Relaxed surfaces of Y2Ti3O7S2 (Amm2)

Miller indices refer to the conventional cell with roughly a = 3.8 Å, b = 3.7 Å, c = 27.2 Å. A slab's termination, or an adsorbate's site, needn't be the most stable one. Unless it was free, the lattice is the bulk crystal's, which may come from another functional.

A (001) slab (7 O, 2 S, 3 Ti and 2 Y atoms), relaxed in r2SCAN with the first 4 atoms held:
14
Lattice="3.7163 0 0 0 3.7908 0 0 0 27.2895" pbc="T T F"
O 0 1.895 12.341
O 1.858 0 12.803
Ti 0 0 13.076
O 0 0 14.888
S 0 1.895 7.581
Y 1.858 0 8.557
O 1.858 1.895 10
O 0 0 10.162
Ti 0 1.895 10.539
Ti 0 0 16.687
O 0 1.895 17.144
O 1.858 0 17.186
Y 1.858 1.895 18.679
S 0 0 19.653

A (100) slab (21 O, 6 S, 9 Ti and 6 Y atoms), relaxed in r2SCAN with the first 14 atoms held:
42
Lattice="3.7163 0 0 -1.8581 14.0714 0 0 0 24.7769" pbc="T T F"
O 0 2.446 11.441
Ti 0 4.259 11.441
O 1.858 4.793 11.441
S 0 7.137 11.441
Y 0 10.151 11.441
O 1.858 11.696 11.441
Ti 0 1.711 13.336
O 1.858 1.984 13.336
O 0 4.608 13.336
Y 1.858 6.279 13.336
S 1.858 9.219 13.336
O 0 11.654 13.336
Ti 1.858 12.192 13.336
O 1.858 13.97 13.336
O 1.858 4.599 7.529
S 0 7.156 7.501
O 1.858 11.107 7.624
Ti 0 4.218 7.785
Y 0 9.85 7.86
O 0 2.461 7.957
O 1.858 13.713 9.085
Ti 1.858 11.985 9.316
Y 1.858 6.35 9.38
Ti 0 1.447 9.511
O 0 4.758 9.539
O 0 11.474 9.517
S 1.858 9.084 9.725
O 1.858 1.512 9.795
S 0 7.221 15.135
O 1.858 4.821 15.241
Ti 0 4.334 15.301
Y 0 9.999 15.262
O 1.858 11.61 15.277
O 0 2.46 15.371
Y 1.858 6.405 16.914
O 1.858 13.917 16.945
Ti 1.858 12.016 17.014
Ti 0 1.588 17.065
O 0 5.074 17.079
S 1.858 9.236 17.241
O 0 11.804 17.33
O 1.858 1.926 17.543

A (011) slab (42 O, 12 S, 18 Ti and 12 Y atoms), relaxed in r2SCAN with the first 30 atoms held:
84
Lattice="7.5816 0 0 0 14.1936 0 0 0 26.3529" pbc="T T F"
O 0 11.983 11.334
O 3.791 11.983 11.334
O 0 2.154 11.911
O 3.791 2.154 11.911
Y 1.895 3.644 12.107
Y 5.686 3.644 12.107
S 1.895 6.631 12.502
S 5.686 6.631 12.502
O 0 9.139 12.833
O 3.791 9.139 12.833
Ti 1.895 9.484 12.879
Ti 5.686 9.484 12.879
O 1.895 11.282 13.116
O 5.686 11.282 13.116
Ti 0 12.011 13.212
Ti 3.791 12.011 13.212
O 0 13.807 13.449
O 3.791 13.807 13.449
Ti 0 1.377 13.682
Ti 3.791 1.377 13.682
O 1.895 1.869 13.747
O 5.686 1.869 13.747
S 0 4.324 14.071
S 3.791 4.324 14.071
Y 0 7.239 14.456
Y 3.791 7.239 14.456
O 1.895 8.712 14.651
O 5.686 8.712 14.651
O 0 11.497 15.019
O 3.791 11.497 15.019
O 0 12.616 7.546
O 3.791 2.709 8.296
O 0 2.76 8.277
S 1.862 7.561 8.535
S 5.719 7.561 8.535
Y 1.888 3.847 8.574
Y 5.694 3.847 8.574
O 0 10.118 9.063
O 2.05 11.773 9.093
O 5.531 11.773 9.093
Ti 1.882 9.842 9.225
Ti 5.7 9.842 9.225
O 3.791 9.906 9.232
Ti 0 12.328 9.151
Ti 3.791 12.267 9.62
O 3.791 14.167 9.591
O 0 0.051 9.715
Ti 3.791 1.703 9.946
Ti 0 1.72 9.98
O 1.915 2.299 10.093
O 5.667 2.299 10.093
S 0 4.913 10.289
S 3.791 4.935 10.268
Y 3.791 7.736 10.63
Y 0 7.678 10.696
O 1.854 9.22 10.942
O 5.727 9.22 10.942
O 0 1.631 15.625
O 3.791 1.598 15.62
Y 1.887 3.178 15.949
Y 5.695 3.178 15.949
S 1.823 5.938 16.118
S 5.758 5.938 16.118
O 3.791 8.074 16.416
O 0 8.597 16.666
Ti 0 11.626 16.73
Ti 3.791 11.561 16.803
Ti 2.092 8.985 16.857
Ti 5.49 8.985 16.857
O 1.724 10.886 17.034
O 5.857 10.886 17.034
Ti 3.791 0.939 17.325
Ti 0 1.013 17.335
O 0 13.351 17.29
O 3.791 13.281 17.409
O 1.915 1.211 17.499
O 5.667 1.211 17.499
O 3.791 9.923 17.644
S 3.791 3.665 17.944
Y 3.791 6.427 17.906
Y 0 6.794 17.937
S 0 3.586 17.951
O 1.963 7.869 18.332
O 5.619 7.869 18.332
